Relaxed structures: Fm-3m Li2O(111) on I41/amd SrCu2O2(100)

6 cells of Li2O(111) on 1 of SrCu2O2(100), with [1-21] along [010]; the film is strained by +1.5% and −3.1% in the plane and +0.6% along its normal. The learned potential PET-MAD placed the film on the substrate, for up to three pairs of terminations. DFT then relaxed up to 6 Å on each side of the interface, with the rest of the substrate held and the rest of the film rigid, and the same atoms of each slab alone.

The interface (28 Cu, 84 Li, 70 O and 14 Sr atoms), relaxed in r2SCAN+rVV10:
196
Lattice="5.4182 0 0 0 9.8326 0 0 0 50.4" pbc="T T F"
Cu 5.415 0.547 7.137
O 5.417 2.386 7.594
Sr 2.707 2.336 7.72
O 2.704 4.696 7.732
Sr 0.001 4.889 7.697
Cu 1.364 8.477 7.662
Cu 4.051 8.473 7.665
O 0 7.284 7.839
O 2.708 9.695 7.842
Cu 2.71 5.971 9.01
Cu 0 1.541 9.304
O 2.712 7.276 10.331
O 5.416 0.026 10.439
O 2.71 2.389 10.395
Cu 1.355 3.643 10.388
Cu 4.063 3.644 10.388
O 0 4.889 10.424
Sr 5.417 7.349 10.388
Sr 2.709 9.758 10.412
Cu 2.71 6.097 11.732
Cu 0.001 1.19 11.829
O 2.709 0.013 13.127
O 0 2.471 13.127
Sr 2.709 2.458 13.127
Sr 0 4.916 13.127
O 2.709 4.903 13.127
O 0 7.361 13.127
Cu 1.355 8.604 13.127
Cu 4.064 8.604 13.127
Cu 0 1.229 14.482
Cu 2.709 6.145 14.482
Sr 2.709 0 15.836
O 2.709 2.445 15.836
Cu 1.355 3.687 15.836
Cu 4.064 3.687 15.836
O 0 4.929 15.836
Sr 0 7.374 15.836
O 2.709 7.388 15.836
O 0 9.819 15.836
Cu 0 1.229 17.191
Cu 2.709 6.145 17.191
O 2.709 0.013 18.545
O 0 2.471 18.545
Sr 2.709 2.458 18.545
Sr 0 4.916 18.545
O 2.709 4.903 18.545
O 0 7.361 18.545
Cu 1.355 8.604 18.545
Cu 4.064 8.604 18.545
Cu 5.415 1.219 19.877
Cu 2.706 6.092 19.949
O 2.689 2.409 21.237
Cu 1.333 3.646 21.235
Cu 4.049 3.641 21.237
O 5.399 4.891 21.217
Sr 0.007 7.362 21.205
Sr 2.712 9.792 21.24
O 5.41 0.021 21.255
O 2.696 7.312 21.323
Cu 5.414 1.375 22.516
Cu 2.706 6.088 22.713
Sr 5.356 4.932 23.847
O 0.039 7.36 23.751
Sr 2.626 2.442 23.939
Cu 4.075 8.536 23.922
Cu 1.338 8.627 23.943
O 2.744 9.805 23.92
O 0.012 2.481 23.997
O 2.761 4.83 24.027
Cu 5.195 0.677 24.826
Li 2.875 0.352 25.929
Li 0.271 2.688 25.945
Li 2.958 4.585 25.904
Li 2.909 7.324 26.204
Li 0.246 8.712 26.286
Li 0.25 5.896 26.462
O 2.027 2.448 26.576
O 4.717 0.706 26.716
O 4.773 4.207 26.682
O 2.011 5.791 26.997
O 4.702 7.339 27.044
O 2.001 8.921 26.965
Li 3.777 2.469 27.219
Li 1.142 0.811 27.351
Li 1.224 4.097 27.429
Li 3.795 5.765 27.618
Li 3.808 8.931 27.585
Li 1.185 7.373 27.702
Li 4.719 0.836 28.767
Li 2.023 2.428 28.775
Li 4.736 4.052 28.754
Li 1.996 5.699 28.911
Li 4.715 7.36 28.933
Li 1.993 9.053 28.88
O 3.818 2.446 29.418
O 1.101 0.836 29.463
O 1.11 4.056 29.47
O 3.813 5.7 29.545
O 3.811 9.028 29.533
O 1.099 7.366 29.587
Li 0.208 2.447 30.132
Li 2.93 4.06 30.145
Li 2.925 0.828 30.15
Li 0.189 5.695 30.182
Li 2.899 7.372 30.19
Li 0.192 9.03 30.176
Li 1.084 0.809 31.489
Li 3.793 2.448 31.489
Li 1.084 4.087 31.489
Li 3.793 5.725 31.489
Li 1.084 7.364 31.489
Li 3.793 9.003 31.489
O 2.894 0.808 32.152
O 0.185 2.446 32.152
O 2.894 4.085 32.152
O 0.185 5.724 32.152
O 2.894 7.363 32.152
O 0.185 9.002 32.152
Li 4.703 0.809 32.816
Li 1.994 2.447 32.816
Li 4.703 4.086 32.816
Li 1.994 5.725 32.816
Li 4.703 7.364 32.816
Li 1.994 9.002 32.816
Li 2.89 0.809 34.139
Li 0.181 2.448 34.139
Li 2.89 4.087 34.139
Li 0.181 5.725 34.139
Li 2.89 7.364 34.139
Li 0.181 9.003 34.139
O 4.7 0.808 34.802
O 1.991 2.446 34.802
O 4.7 4.085 34.802
O 1.991 5.724 34.802
O 4.7 7.363 34.802
O 1.991 9.002 34.802
Li 1.091 0.809 35.467
Li 3.8 2.447 35.467
Li 1.091 4.086 35.467
Li 3.8 5.725 35.467
Li 1.091 7.364 35.467
Li 3.8 9.002 35.467
Li 4.696 0.809 36.789
Li 1.987 2.448 36.789
Li 4.696 4.087 36.789
Li 1.987 5.725 36.789
Li 4.696 7.364 36.789
Li 1.987 9.003 36.789
O 1.088 0.808 37.452
O 3.797 2.446 37.452
O 1.088 4.085 37.452
O 3.797 5.724 37.452
O 1.088 7.363 37.452
O 3.797 9.002 37.452
Li 2.897 0.809 38.117
Li 0.188 2.447 38.117
Li 2.897 4.086 38.117
Li 0.188 5.725 38.117
Li 2.897 7.364 38.117
Li 0.188 9.002 38.117
Li 1.073 0.808 39.422
Li 3.782 2.446 39.422
Li 1.073 4.085 39.422
Li 3.782 5.724 39.422
Li 1.073 7.363 39.422
Li 3.782 9.002 39.422
O 2.883 0.808 40.072
O 0.174 2.447 40.072
O 2.883 4.085 40.072
O 0.174 5.724 40.072
O 2.883 7.363 40.072
O 0.174 9.002 40.072
Li 4.684 0.807 40.735
Li 1.975 2.446 40.735
Li 4.684 4.085 40.735
Li 1.975 5.723 40.735
Li 4.684 7.362 40.735
Li 1.975 9.001 40.735
Li 2.861 0.809 42.048
Li 0.152 2.448 42.048
Li 2.861 4.087 42.048
Li 0.152 5.726 42.048
Li 2.861 7.364 42.048
Li 0.152 9.003 42.048
O 4.666 0.808 42.71
O 1.957 2.447 42.71
O 4.666 4.085 42.71
O 1.957 5.724 42.71
O 4.666 7.363 42.71
O 1.957 9.002 42.71
Li 1.042 0.808 43.344
Li 3.751 2.446 43.344
Li 1.042 4.085 43.344
Li 3.751 5.724 43.344
Li 1.042 7.363 43.344
Li 3.751 9.002 43.344

The strained slab of Fm-3m Li2O(111) alone (84 Li and 42 O atoms), relaxed in r2SCAN+rVV10:
126
Lattice="5.4182 0 0 0 9.8326 0 0 0 30.24" pbc="T T F"
Li 2.934 0.816 6.552
Li 0.225 2.455 6.552
Li 2.934 4.094 6.552
Li 0.225 5.732 6.552
Li 2.934 7.371 6.552
Li 0.225 9.01 6.552
O 4.732 0.816 7.185
O 2.023 2.455 7.185
O 4.732 4.094 7.185
O 2.023 5.733 7.185
O 4.732 7.372 7.185
O 2.023 9.01 7.185
Li 1.12 0.816 7.853
Li 3.829 2.455 7.853
Li 1.12 4.094 7.853
Li 3.829 5.733 7.853
Li 1.12 7.372 7.853
Li 3.829 9.01 7.853
Li 4.712 0.817 9.171
Li 2.003 2.456 9.171
Li 4.712 4.095 9.171
Li 2.003 5.733 9.171
Li 4.712 7.372 9.171
Li 2.003 9.011 9.171
O 1.1 0.817 9.832
O 3.809 2.456 9.832
O 1.1 4.095 9.832
O 3.809 5.733 9.832
O 1.1 7.372 9.832
O 3.809 9.011 9.832
Li 2.907 0.817 10.494
Li 0.198 2.456 10.494
Li 2.907 4.095 10.494
Li 0.198 5.734 10.494
Li 2.907 7.372 10.494
Li 0.198 9.011 10.494
Li 1.081 0.818 11.806
Li 3.79 2.457 11.806
Li 1.081 4.096 11.806
Li 3.79 5.735 11.806
Li 1.081 7.373 11.806
Li 3.79 9.012 11.806
O 2.891 0.817 12.469
O 0.182 2.456 12.469
O 2.891 4.095 12.469
O 0.182 5.734 12.469
O 2.891 7.372 12.469
O 0.182 9.011 12.469
Li 4.7 0.818 13.133
Li 1.991 2.457 13.133
Li 4.7 4.096 13.133
Li 1.991 5.734 13.133
Li 4.7 7.373 13.133
Li 1.991 9.012 13.133
Li 2.887 0.818 14.456
Li 0.178 2.457 14.456
Li 2.887 4.096 14.456
Li 0.178 5.735 14.456
Li 2.887 7.373 14.456
Li 0.178 9.012 14.456
O 4.697 0.817 15.119
O 1.988 2.456 15.119
O 4.697 4.095 15.119
O 1.988 5.734 15.119
O 4.697 7.372 15.119
O 1.988 9.011 15.119
Li 1.088 0.818 15.784
Li 3.797 2.457 15.784
Li 1.088 4.096 15.784
Li 3.797 5.734 15.784
Li 1.088 7.373 15.784
Li 3.797 9.012 15.784
Li 4.693 0.818 17.106
Li 1.984 2.457 17.106
Li 4.693 4.096 17.106
Li 1.984 5.735 17.106
Li 4.693 7.373 17.106
Li 1.984 9.012 17.106
O 1.085 0.817 17.769
O 3.794 2.456 17.769
O 1.085 4.095 17.769
O 3.794 5.734 17.769
O 1.085 7.372 17.769
O 3.794 9.011 17.769
Li 2.894 0.818 18.434
Li 0.185 2.457 18.434
Li 2.894 4.096 18.434
Li 0.185 5.734 18.434
Li 2.894 7.373 18.434
Li 0.185 9.012 18.434
Li 1.07 0.817 19.739
Li 3.779 2.456 19.739
Li 1.07 4.095 19.739
Li 3.779 5.733 19.739
Li 1.07 7.372 19.739
Li 3.779 9.011 19.739
O 2.88 0.817 20.389
O 0.171 2.456 20.389
O 2.88 4.095 20.389
O 0.171 5.734 20.389
O 2.88 7.372 20.389
O 0.171 9.011 20.389
Li 4.681 0.817 21.052
Li 1.972 2.455 21.052
Li 4.681 4.094 21.052
Li 1.972 5.733 21.052
Li 4.681 7.372 21.052
Li 1.972 9.01 21.052
Li 2.858 0.819 22.365
Li 0.149 2.458 22.365
Li 2.858 4.096 22.365
Li 0.149 5.735 22.365
Li 2.858 7.374 22.365
Li 0.149 9.013 22.365
O 4.663 0.817 23.027
O 1.954 2.456 23.027
O 4.663 4.095 23.027
O 1.954 5.734 23.027
O 4.663 7.372 23.027
O 1.954 9.011 23.027
Li 1.039 0.817 23.661
Li 3.748 2.456 23.661
Li 1.039 4.095 23.661
Li 3.748 5.734 23.661
Li 1.039 7.372 23.661
Li 3.748 9.011 23.661
